Relaxed structures: amorphous Al0.6B0.4O0.6N0.6 on GaN

The learned potential PET-MAD made the insulator by melting and quenching. DFT then relaxed each cell, the stacks only partly.

A periodic stack with two interfaces, and hydrogen caps where the channel is cut (Al39B26Ga120H18N163O42), relaxed in r2SCAN:
408
Lattice="9.5674 5.5237 0 -9.5674 5.5237 0 0 0 46.9448" pbc="T T T"
Ga 6.405 5.375 0.038
Ga -6.376 5.561 0.053
Ga 1.643 8.307 0.056
Ga -9.532 5.506 0.17
Ga -3.205 5.514 0.268
N -1.596 4.539 0.509
N -0.015 1.863 0.609
N 3.163 1.886 0.647
N 1.544 4.627 0.599
N 4.744 4.56 0.632
N 6.348 7.29 0.573
N -3.145 7.374 0.607
N -4.767 4.535 0.663
N -7.93 4.609 0.735
N 3.184 7.323 0.663
N 0.038 7.389 0.673
N -1.54 10.095 0.752
Ga 1.59 4.604 2.549
Ga 0.005 1.855 2.573
Ga 3.18 1.858 2.569
Ga -7.966 4.602 2.639
Ga -4.796 4.585 2.624
Ga -1.574 4.584 2.569
Ga 4.77 4.594 2.575
Ga -3.186 7.391 2.596
Ga 0.006 7.37 2.593
Ga 3.185 7.354 2.599
Ga 6.375 7.356 2.56
Ga -1.588 10.12 2.644
N 0 0 3.237
N -4.784 2.762 3.237
N -1.595 2.762 3.237
N 1.595 2.762 3.237
N 4.784 2.762 3.237
N -6.378 5.524 3.237
N -3.189 5.524 3.237
N 0 5.524 3.237
N 3.189 5.524 3.237
N 6.378 5.524 3.237
N -1.595 8.286 3.237
N 1.595 8.286 3.237
Ga 0 0 5.194
Ga -4.784 2.762 5.194
Ga -1.595 2.762 5.194
Ga 1.595 2.762 5.194
Ga 4.784 2.762 5.194
Ga -6.378 5.524 5.194
Ga -3.189 5.524 5.194
Ga 0 5.524 5.194
Ga 3.189 5.524 5.194
Ga 6.378 5.524 5.194
Ga -1.595 8.286 5.194
Ga 1.595 8.286 5.194
N -3.189 1.841 5.835
N 0 1.841 5.835
N 3.189 1.841 5.835
N -7.973 4.603 5.835
N -4.784 4.603 5.835
N -1.595 4.603 5.835
N 1.595 4.603 5.835
N 4.784 4.603 5.835
N 7.973 4.603 5.835
N -3.189 7.365 5.835
N 0 7.365 5.835
N 3.189 7.365 5.835
Ga -3.189 1.841 7.791
Ga 0 1.841 7.791
Ga 3.189 1.841 7.791
Ga -7.973 4.603 7.791
Ga -4.784 4.603 7.791
Ga -1.595 4.603 7.791
Ga 1.595 4.603 7.791
Ga 4.784 4.603 7.791
Ga 7.973 4.603 7.791
Ga -3.189 7.365 7.791
Ga 0 7.365 7.791
Ga 3.189 7.365 7.791
N 0 0 8.432
N -4.784 2.762 8.432
N -1.595 2.762 8.432
N 1.595 2.762 8.432
N 4.784 2.762 8.432
N -6.378 5.524 8.432
N -3.189 5.524 8.432
N 0 5.524 8.432
N 3.189 5.524 8.432
N 6.378 5.524 8.432
N -1.595 8.286 8.432
N 1.595 8.286 8.432
Ga 0 0 10.389
Ga -4.784 2.762 10.389
Ga -1.595 2.762 10.389
Ga 1.595 2.762 10.389
Ga 4.784 2.762 10.389
Ga -6.378 5.524 10.389
Ga -3.189 5.524 10.389
Ga 0 5.524 10.389
Ga 3.189 5.524 10.389
Ga 6.378 5.524 10.389
Ga -1.595 8.286 10.389
Ga 1.595 8.286 10.389
N -3.189 1.841 11.029
N 0 1.841 11.029
N 3.189 1.841 11.029
N -7.973 4.603 11.029
N -4.784 4.603 11.029
N -1.595 4.603 11.029
N 1.595 4.603 11.029
N 4.784 4.603 11.029
N 7.973 4.603 11.029
N -3.189 7.365 11.029
N 0 7.365 11.029
N 3.189 7.365 11.029
H -3.189 1.841 12.049
H 0 1.841 12.049
H 3.189 1.841 12.049
H -7.973 4.603 12.049
H -1.595 4.603 12.049
H 4.784 4.603 12.049
H -3.189 7.365 12.049
H 0 7.365 12.049
H 3.189 7.365 12.049
H -3.189 1.841 16.009
H 0 1.841 16.009
H 3.189 1.841 16.009
H -7.973 4.603 16.009
H -1.595 4.603 16.009
H 4.784 4.603 16.009
H -3.189 7.365 16.009
H 0 7.365 16.009
H 3.189 7.365 16.009
N -3.189 1.841 17.029
N 0 1.841 17.029
N 3.189 1.841 17.029
N -7.973 4.603 17.029
N -4.784 4.603 17.029
N -1.595 4.603 17.029
N 1.595 4.603 17.029
N 4.784 4.603 17.029
N 7.973 4.603 17.029
N -3.189 7.365 17.029
N 0 7.365 17.029
N 3.189 7.365 17.029
Ga 0 0 17.669
Ga -4.784 2.762 17.669
Ga -1.595 2.762 17.669
Ga 1.595 2.762 17.669
Ga 4.784 2.762 17.669
Ga -6.378 5.524 17.669
Ga -3.189 5.524 17.669
Ga 0 5.524 17.669
Ga 3.189 5.524 17.669
Ga 6.378 5.524 17.669
Ga -1.595 8.286 17.669
Ga 1.595 8.286 17.669
N 0 0 19.626
N -4.784 2.762 19.626
N -1.595 2.762 19.626
N 1.595 2.762 19.626
N 4.784 2.762 19.626
N -6.378 5.524 19.626
N -3.189 5.524 19.626
N 0 5.524 19.626
N 3.189 5.524 19.626
N 6.378 5.524 19.626
N -1.595 8.286 19.626
N 1.595 8.286 19.626
Ga -3.189 1.841 20.266
Ga 0 1.841 20.266
Ga 3.189 1.841 20.266
Ga -7.973 4.603 20.266
Ga -4.784 4.603 20.266
Ga -1.595 4.603 20.266
Ga 1.595 4.603 20.266
Ga 4.784 4.603 20.266
Ga 7.973 4.603 20.266
Ga -3.189 7.365 20.266
Ga 0 7.365 20.266
Ga 3.189 7.365 20.266
N -3.189 1.841 22.223
N 0 1.841 22.223
N 3.189 1.841 22.223
N -7.973 4.603 22.223
N -4.784 4.603 22.223
N -1.595 4.603 22.223
N 1.595 4.603 22.223
N 4.784 4.603 22.223
N 7.973 4.603 22.223
N -3.189 7.365 22.223
N 0 7.365 22.223
N 3.189 7.365 22.223
Ga 0 0 22.863
Ga -4.784 2.762 22.863
Ga -1.595 2.762 22.863
Ga 1.595 2.762 22.863
Ga 4.784 2.762 22.863
Ga -6.378 5.524 22.863
Ga -3.189 5.524 22.863
Ga 0 5.524 22.863
Ga 3.189 5.524 22.863
Ga 6.378 5.524 22.863
Ga -1.595 8.286 22.863
Ga 1.595 8.286 22.863
N 0 0 24.82
N -4.784 2.762 24.82
N -1.595 2.762 24.82
N 1.595 2.762 24.82
N 4.784 2.762 24.82
N -6.378 5.524 24.82
N -3.189 5.524 24.82
N 0 5.524 24.82
N 3.189 5.524 24.82
N 6.378 5.524 24.82
N -1.595 8.286 24.82
N 1.595 8.286 24.82
Ga 3.187 7.356 25.326
Ga -1.578 4.603 25.43
Ga -3.186 7.394 25.43
Ga 0.004 1.842 25.468
Ga 3.172 1.847 25.526
Ga -7.98 4.617 25.507
Ga -4.808 4.602 25.456
Ga 1.587 4.596 25.46
Ga 4.784 4.598 25.477
Ga 0.023 7.377 25.474
Ga 6.362 7.356 25.496
Ga -1.576 10.135 25.513
N 3.225 7.294 27.155
N -0.049 1.892 27.371
N 1.54 4.597 27.392
N 4.779 4.558 27.44
N -1.588 4.665 27.417
N -3.162 7.419 27.381
N 0.124 7.42 27.436
N 3.127 1.868 27.535
N -7.969 4.646 27.473
N -4.807 4.645 27.473
N 6.309 7.349 27.495
N -1.542 10.134 27.481
Ga -3.195 5.578 27.765
Ga 3.162 5.538 27.929
Ga -1.631 2.776 28.011
Ga 0.014 5.596 28.035
Ga 1.827 8.317 27.988
Ga 4.636 8.265 28.028
Ga 6.394 5.453 28.084
Ga -4.788 8.258 28.119
Ga -1.495 8.272 28.103
Ga 1.472 2.797 28.16
Ga -6.435 5.545 28.222
Ga 0.014 0.1 28.251
N 3.26 8.464 29.436
N 2.883 5.899 29.726
O -1.591 2.989 29.803
O 6.331 4.696 29.878
N -1.486 7.882 29.949
N 0.304 0.677 29.963
O 1.135 3.405 29.972
O 0.071 5.943 30.015
N -4.531 7.708 30.01
B 3.164 7.197 30.183
N -6.285 5.723 30.301
B -5.387 6.742 30.305
O 5.836 6.899 30.471
B -0.48 7.128 30.543
Al 1.572 4.996 30.571
B 5.622 5.584 30.727
Al -3.014 8.58 30.728
Al -0.106 2.248 30.862
Al -2.845 2.757 31.052
Al -6.059 3.79 31.109
Al -8.007 5.86 31.211
N -4.192 4.02 31.432
O 3.331 7.5 31.543
O 4.797 5.062 31.634
O 1.656 9.566 31.565
O 0.201 7.536 31.8
B 0.438 8.982 31.931
O 1.22 1.757 32.214
N -1.44 2.576 32.232
B -3.811 5.036 32.221
O -0.542 9.805 32.248
O 1.857 5.366 32.272
O -2.741 8.873 32.385
Al 3.599 6.004 32.486
B -1.121 3.723 32.811
O -3.391 5.996 32.914
B -1.83 9.747 32.892
Al 0.473 6.113 33.192
N -0.912 4.936 33.294
N -6.639 5.902 33.905
Al 1.85 1.929 33.977
N 7.542 5.094 33.965
O 3.141 8.976 34.046
B -7.296 4.67 34.214
N 4.19 6.313 34.15
Al -2.353 5.404 34.542
Al 5.859 5.538 34.618
N 2.653 3.463 34.695
O -3.899 4.248 34.733
N 1.173 6.561 34.807
O -1.66 7.099 34.84
N 1.005 9.778 34.773
Al 4.651 8.117 34.873
Al 9.094 5.415 34.951
Al -5.198 5.571 35.05
O 0.498 1.455 35.099
Al 2.635 5.295 35.056
Al 1.908 8.237 35.264
O 5.443 4.078 35.497
Al -2.833 8.283 35.525
O 6.187 7.066 35.573
Al 4.071 2.971 35.694
N -4.273 7.066 35.719
O -1.289 5.03 36.048
Al -0.322 6.569 36.026
N 3.459 8.069 36.423
O 2.963 5.615 36.724
N 8.22 6.097 36.666
B 7.011 6.933 36.693
N -1.696 9.085 36.658
N -5.773 5.133 36.761
Al 0.154 1.71 36.872
B 3.621 6.728 37.12
B -5.599 3.8 37.165
O -0.232 3.304 37.251
B -1.1 4.319 37.304
B 8.219 4.783 37.343
Al -4.676 6.466 37.492
O 3.513 2.274 37.623
N 0.133 7.444 37.6
B -0.659 8.621 37.584
O -2.877 2.091 37.817
B 2.456 1.606 37.995
N 1.305 1.028 38.233
N 4.536 6.628 38.21
B 5.377 7.814 38.207
N -4.778 3.582 38.329
N -1.726 4.844 38.433
N -0.547 9.827 38.435
B -2.504 5.86 38.612
N -3.372 6.901 38.737
Al -8.795 5.095 39.388
Al 0.624 7.566 39.441
Al -5.959 3.948 39.691
Al 3.642 6.473 39.736
O 1.831 6.281 39.99
N 1.768 9.062 39.974
O -5.892 5.585 40.259
Al -2.943 7.709 40.384
O 4.215 7.948 40.597
N -0.956 7.658 40.711
O 6.647 3.993 40.917
O 3.884 5.154 40.889
N -0.173 0.158 40.961
N -0.995 2.752 41.329
B -0.358 1.612 41.532
B -1.691 3.943 41.543
O -1.033 5.234 41.513
Al -1.145 9.495 41.508
Al 2.234 5.572 41.6
O -3.734 6.834 41.634
B -1.056 6.571 41.731
Al 5.367 4.901 41.818
Al -5.176 5.874 41.824
O -3.034 3.926 41.864
Al 2.216 8.679 41.895
Al -4.371 2.843 42.034
B -8.986 5.465 42.192
N -5.742 4.06 42.623
O 1.763 4.222 42.657
N 2.374 6.981 42.748
N 0.762 9.656 42.672
N 0.598 1.299 42.785
N 5.448 6.609 42.86
O -1.101 7.116 43.025
Al 1.971 2.515 43.15
O 4.867 3.882 43.106
N -5.957 7.173 43.135
O 7.756 4.669 43.219
B 4.545 2.751 43.678
Al 3.783 6.68 43.898
Al 6.828 6.248 44.004
Al 1.363 4.921 44.31
B -0.768 7.049 44.33
Al -6.177 3.913 44.389
Al 0.422 9.486 44.44
Al 0.014 1.651 44.521
B -2.082 9.582 44.495
B -5.707 6.691 44.563
O -1.697 1.981 44.903
N 1.238 3.012 44.921
O 2.969 5.507 45.048
N -0.044 5.973 44.958
N -4.898 7.799 45.039
N -1.17 8.45 45.004
O 4.385 8.053 45.062
N 6.632 4.901 45.228
N -6.132 5.519 45.178
O 1.828 8.747 45.186
O -9.372 5.547 45.253
Ga -1.646 2.64 46.828
Ga 1.59 2.807 46.81
Ga -0.016 5.608 46.82
Ga -4.79 8.271 46.826
Ga 3.166 5.494 46.923
Ga 4.746 8.206 46.914
Ga -1.512 8.314 46.923

A periodic stack with two interfaces, and hydrogen caps where the channel is cut (Al39B26Ga120H18N163O42), relaxed in r2SCAN:
408
Lattice="9.5674 5.5237 0 -9.5674 5.5237 0 0 0 46.7924" pbc="T T T"
Ga 0.011 0.015 0.014
Ga -1.562 2.845 0.038
Ga -6.385 5.568 0.029
Ga 1.607 8.3 0.049
Ga -4.779 2.777 0.1
Ga 4.707 2.864 0.059
Ga 6.425 5.572 0.067
N -0.008 7.356 0.55
N 0.013 1.877 0.628
N 1.597 4.611 0.625
N -1.643 4.677 0.641
N 3.191 7.347 0.632
N -3.232 7.422 0.614
N -3.155 1.89 0.661
N 3.162 1.905 0.69
N -4.787 4.609 0.656
N 7.983 4.615 0.662
N 4.808 4.695 0.657
N 1.578 10.121 0.69
Ga -0.006 7.359 2.55
Ga -3.179 1.848 2.613
Ga 0.011 1.847 2.582
Ga 3.178 1.853 2.604
Ga -4.782 4.61 2.603
Ga -1.601 4.619 2.586
Ga 1.593 4.598 2.568
Ga 4.784 4.617 2.607
Ga -3.194 7.374 2.574
Ga 3.185 7.356 2.599
Ga -1.588 10.124 2.598
Ga 1.591 10.127 2.611
N 0 0 3.237
N -4.784 2.762 3.237
N -1.595 2.762 3.237
N 1.595 2.762 3.237
N 4.784 2.762 3.237
N -6.378 5.524 3.237
N -3.189 5.524 3.237
N 0 5.524 3.237
N 3.189 5.524 3.237
N 6.378 5.524 3.237
N -1.595 8.286 3.237
N 1.595 8.286 3.237
Ga 0 0 5.194
Ga -4.784 2.762 5.194
Ga -1.595 2.762 5.194
Ga 1.595 2.762 5.194
Ga 4.784 2.762 5.194
Ga -6.378 5.524 5.194
Ga -3.189 5.524 5.194
Ga 0 5.524 5.194
Ga 3.189 5.524 5.194
Ga 6.378 5.524 5.194
Ga -1.595 8.286 5.194
Ga 1.595 8.286 5.194
N -3.189 1.841 5.835
N 0 1.841 5.835
N 3.189 1.841 5.835
N -7.973 4.603 5.835
N -4.784 4.603 5.835
N -1.595 4.603 5.835
N 1.595 4.603 5.835
N 4.784 4.603 5.835
N 7.973 4.603 5.835
N -3.189 7.365 5.835
N 0 7.365 5.835
N 3.189 7.365 5.835
Ga -3.189 1.841 7.792
Ga 0 1.841 7.792
Ga 3.189 1.841 7.792
Ga -7.973 4.603 7.792
Ga -4.784 4.603 7.792
Ga -1.595 4.603 7.792
Ga 1.595 4.603 7.792
Ga 4.784 4.603 7.792
Ga 7.973 4.603 7.792
Ga -3.189 7.365 7.792
Ga 0 7.365 7.792
Ga 3.189 7.365 7.792
N 0 0 8.432
N -4.784 2.762 8.432
N -1.595 2.762 8.432
N 1.595 2.762 8.432
N 4.784 2.762 8.432
N -6.378 5.524 8.432
N -3.189 5.524 8.432
N 0 5.524 8.432
N 3.189 5.524 8.432
N 6.378 5.524 8.432
N -1.595 8.286 8.432
N 1.595 8.286 8.432
Ga 0 0 10.389
Ga -4.784 2.762 10.389
Ga -1.595 2.762 10.389
Ga 1.595 2.762 10.389
Ga 4.784 2.762 10.389
Ga -6.378 5.524 10.389
Ga -3.189 5.524 10.389
Ga 0 5.524 10.389
Ga 3.189 5.524 10.389
Ga 6.378 5.524 10.389
Ga -1.595 8.286 10.389
Ga 1.595 8.286 10.389
N -3.189 1.841 11.029
N 0 1.841 11.029
N 3.189 1.841 11.029
N -7.973 4.603 11.029
N -4.784 4.603 11.029
N -1.595 4.603 11.029
N 1.595 4.603 11.029
N 4.784 4.603 11.029
N 7.973 4.603 11.029
N -3.189 7.365 11.029
N 0 7.365 11.029
N 3.189 7.365 11.029
H -3.189 1.841 12.049
H 0 1.841 12.049
H 3.189 1.841 12.049
H -7.973 4.603 12.049
H -1.595 4.603 12.049
H 4.784 4.603 12.049
H -3.189 7.365 12.049
H 0 7.365 12.049
H 3.189 7.365 12.049
H -3.189 1.841 16.009
H 0 1.841 16.009
H 3.189 1.841 16.009
H -7.973 4.603 16.009
H -1.595 4.603 16.009
H 4.784 4.603 16.009
H -3.189 7.365 16.009
H 0 7.365 16.009
H 3.189 7.365 16.009
N -3.189 1.841 17.029
N 0 1.841 17.029
N 3.189 1.841 17.029
N -7.973 4.603 17.029
N -4.784 4.603 17.029
N -1.595 4.603 17.029
N 1.595 4.603 17.029
N 4.784 4.603 17.029
N 7.973 4.603 17.029
N -3.189 7.365 17.029
N 0 7.365 17.029
N 3.189 7.365 17.029
Ga 0 0 17.669
Ga -4.784 2.762 17.669
Ga -1.595 2.762 17.669
Ga 1.595 2.762 17.669
Ga 4.784 2.762 17.669
Ga -6.378 5.524 17.669
Ga -3.189 5.524 17.669
Ga 0 5.524 17.669
Ga 3.189 5.524 17.669
Ga 6.378 5.524 17.669
Ga -1.595 8.286 17.669
Ga 1.595 8.286 17.669
N 0 0 19.626
N -4.784 2.762 19.626
N -1.595 2.762 19.626
N 1.595 2.762 19.626
N 4.784 2.762 19.626
N -6.378 5.524 19.626
N -3.189 5.524 19.626
N 0 5.524 19.626
N 3.189 5.524 19.626
N 6.378 5.524 19.626
N -1.595 8.286 19.626
N 1.595 8.286 19.626
Ga -3.189 1.841 20.266
Ga 0 1.841 20.266
Ga 3.189 1.841 20.266
Ga -7.973 4.603 20.266
Ga -4.784 4.603 20.266
Ga -1.595 4.603 20.266
Ga 1.595 4.603 20.266
Ga 4.784 4.603 20.266
Ga 7.973 4.603 20.266
Ga -3.189 7.365 20.266
Ga 0 7.365 20.266
Ga 3.189 7.365 20.266
N -3.189 1.841 22.223
N 0 1.841 22.223
N 3.189 1.841 22.223
N -7.973 4.603 22.223
N -4.784 4.603 22.223
N -1.595 4.603 22.223
N 1.595 4.603 22.223
N 4.784 4.603 22.223
N 7.973 4.603 22.223
N -3.189 7.365 22.223
N 0 7.365 22.223
N 3.189 7.365 22.223
Ga 0 0 22.863
Ga -4.784 2.762 22.863
Ga -1.595 2.762 22.863
Ga 1.595 2.762 22.863
Ga 4.784 2.762 22.863
Ga -6.378 5.524 22.863
Ga -3.189 5.524 22.863
Ga 0 5.524 22.863
Ga 3.189 5.524 22.863
Ga 6.378 5.524 22.863
Ga -1.595 8.286 22.863
Ga 1.595 8.286 22.863
N 0 0 24.82
N -4.784 2.762 24.82
N -1.595 2.762 24.82
N 1.595 2.762 24.82
N 4.784 2.762 24.82
N -6.378 5.524 24.82
N -3.189 5.524 24.82
N 0 5.524 24.82
N 3.189 5.524 24.82
N 6.378 5.524 24.82
N -1.595 8.286 24.82
N 1.595 8.286 24.82
Ga -1.594 4.618 25.415
Ga -6.377 7.35 25.436
Ga 6.367 7.348 25.438
Ga 0.006 1.809 25.454
Ga -7.968 4.614 25.534
Ga -4.795 4.61 25.478
Ga 1.601 4.595 25.465
Ga 4.781 4.607 25.469
Ga 7.978 4.612 25.51
Ga -3.192 7.358 25.463
Ga 0.017 7.379 25.471
Ga 3.18 7.359 25.475
N -6.397 7.319 27.329
N -0.042 1.724 27.422
N 1.597 4.549 27.434
N -4.811 4.58 27.416
N -1.562 4.594 27.351
N 4.772 4.611 27.399
N -3.19 7.319 27.401
N 3.195 7.32 27.42
N 6.393 7.32 27.41
N 0.056 7.392 27.42
N -7.949 4.627 27.511
N -1.601 10.107 27.499
Ga -1.58 2.749 27.746
Ga 1.594 2.677 27.993
Ga 0.024 5.525 27.98
Ga -1.604 8.239 27.979
Ga -4.817 8.254 27.987
Ga 4.789 8.257 28.001
Ga -3.215 5.465 28.098
Ga 3.172 5.493 28.071
Ga 6.348 5.482 28.14
Ga -6.341 5.565 28.162
Ga 1.68 8.297 28.184
Ga 0.012 10.922 28.307
O 1.298 2.052 29.655
N 4.407 2.823 29.774
O 0.032 5.722 29.82
O 5.004 8.145 29.808
N -2.95 5.21 29.893
O -1.512 7.978 29.88
N 6.055 5.319 30.014
O 3.053 5.469 30.007
O -5.986 5.944 30.005
N 2.137 8.562 30.007
N -0.018 10.074 30.269
Al -1.591 6.156 30.499
B -5.565 7.244 30.536
Al 4.457 4.419 30.579
B -0.724 8.825 30.649
Al -3.531 3.772 30.811
B 1.426 9.504 30.755
B 1.079 2.511 30.908
Al 1.425 5.37 30.96
Al 3.65 8.037 30.999
B 6.562 5.793 31.143
O -2.223 2.83 31.476
N 1.164 3.735 31.558
O 0.61 1.547 31.824
Al -6.032 5.395 31.844
O -0.417 8.406 31.912
N -4.982 3.92 31.989
N -7.731 4.57 32.037
N -5.566 7.188 31.971
Al -9.418 5.458 32.081
O 4.67 4.119 32.321
N -1.31 6.23 32.317
N 1.209 6.595 32.269
B -0.087 7.06 32.295
N 6.872 6.127 32.412
B -2.065 2.002 32.564
N 4.061 7.114 32.612
B -4.826 8.196 32.731
B -4.783 2.88 33.048
Al 0.513 2.917 33.096
B -1.997 5.62 33.292
Al 5.18 5.723 33.357
B 1.33 9.607 33.46
N -1.152 2.297 33.617
Al 2.41 7.016 33.566
O -3.979 7.923 33.705
N 0.196 10.436 33.801
N -3.919 2.847 34.126
O 1.823 8.562 34.085
N -2.756 5.193 34.279
O 1.582 3.118 34.407
B -3.007 3.747 34.664
O 4.74 5.114 34.912
O 2.497 5.924 34.882
B -1.468 1.913 34.993
Al -3.507 6.904 35.041
B -0.346 10.623 35.083
B 3.427 5.027 35.286
N 8.311 6.143 35.563
N -2.072 3.115 35.725
B 1.877 3.282 35.703
N -4.852 6.271 36.045
O 2.973 3.981 36.117
N -6.977 4.821 36.102
N -2.344 7.813 36.153
N 0.067 9.732 36.305
B -5.69 5.174 36.474
O 0.969 2.709 36.621
Al -0.634 7.966 36.592
B 1.493 9.932 36.751
B -1.922 3.681 36.936
Al 8.455 5.428 37.238
B -4.674 6.375 37.464
Al -3.161 8.457 37.61
B 1.027 1.947 37.705
N -4.991 4.946 37.89
N 0.086 6.948 37.875
O 0.011 1.03 38.102
N -1.877 4.308 38.113
N -4.509 7.505 38.326
O 3.105 7.868 38.319
O 1.526 9.72 38.287
N 7.35 4.42 38.39
O 5.565 6.136 38.439
O 2.064 1.74 38.579
Al -0.336 5.333 38.691
Al 1.389 7.836 38.743
Al -3.54 4.427 39.048
B 6.294 5.199 39.012
Al -6.12 4.046 39.051
O 0.984 4.366 39.226
Al -8.325 5.688 39.301
Al 4.296 7.007 39.256
Al -5.919 7.285 39.488
N -4.608 3.125 39.971
N -6.62 5.57 40.189
O -3.287 5.763 40.209
B -2.176 6.53 40.311
O -2.049 7.865 40.341
O -0.127 10.598 40.302
Al 2.187 4.441 40.41
O 6.182 4.826 40.406
O -0.973 5.748 40.426
Al -1.689 9.566 40.438
O 3.543 3.247 40.493
N 3.489 5.863 40.484
O 1.462 7.877 40.468
Al 4.596 4.564 41.2
Al 2.26 6.8 41.544
Al -4.609 2.919 41.771
Al -6.264 5.52 41.972
Al -0.265 5.568 42.049
Al 0.07 10.821 42.025
N 1.484 4.991 42.147
B -1.799 1.836 42.3
N -1.384 9.785 42.446
N -0.504 1.536 42.473
N -3.104 2.076 42.49
O -4.724 4.563 42.504
O 3.464 7.676 42.606
O -7.872 4.913 42.66
O -5.911 7.048 42.662
O -0.001 7.119 42.739
O -2.949 7.15 42.812
O 4.699 4.543 42.954
Al -1.372 8.046 43.02
O -1.655 4.686 43.052
Al -3.334 5.448 43.136
Al 1.559 4.589 44.002
B 4.215 4.394 44.197
Al 7.951 4.744 44.239
Al 0.017 1.818 44.258
Al -3.115 1.963 44.339
B -1.107 4.268 44.339
Al -6.419 7.33 44.267
Al 3.313 7.355 44.318
Al -7.859 4.672 44.422
Al -3.5 7.693 44.427
N 1.575 2.772 44.675
N 3.209 5.435 44.761
N -1.91 8.538 44.845
N -1.563 2.936 44.876
N 4.518 3.085 44.913
N -0.052 5.05 44.858
O -3.453 5.917 44.917
N 0.008 11.036 44.871
N -6.53 5.691 45.023
O 6.705 5.834 44.962
O 4.87 7.945 45.01
O 2.003 8.44 44.965
Ga 1.597 2.788 46.682
Ga -0.014 5.487 46.687
Ga -1.604 8.313 46.706
Ga 3.183 5.499 46.75
Ga -3.252 5.578 46.777
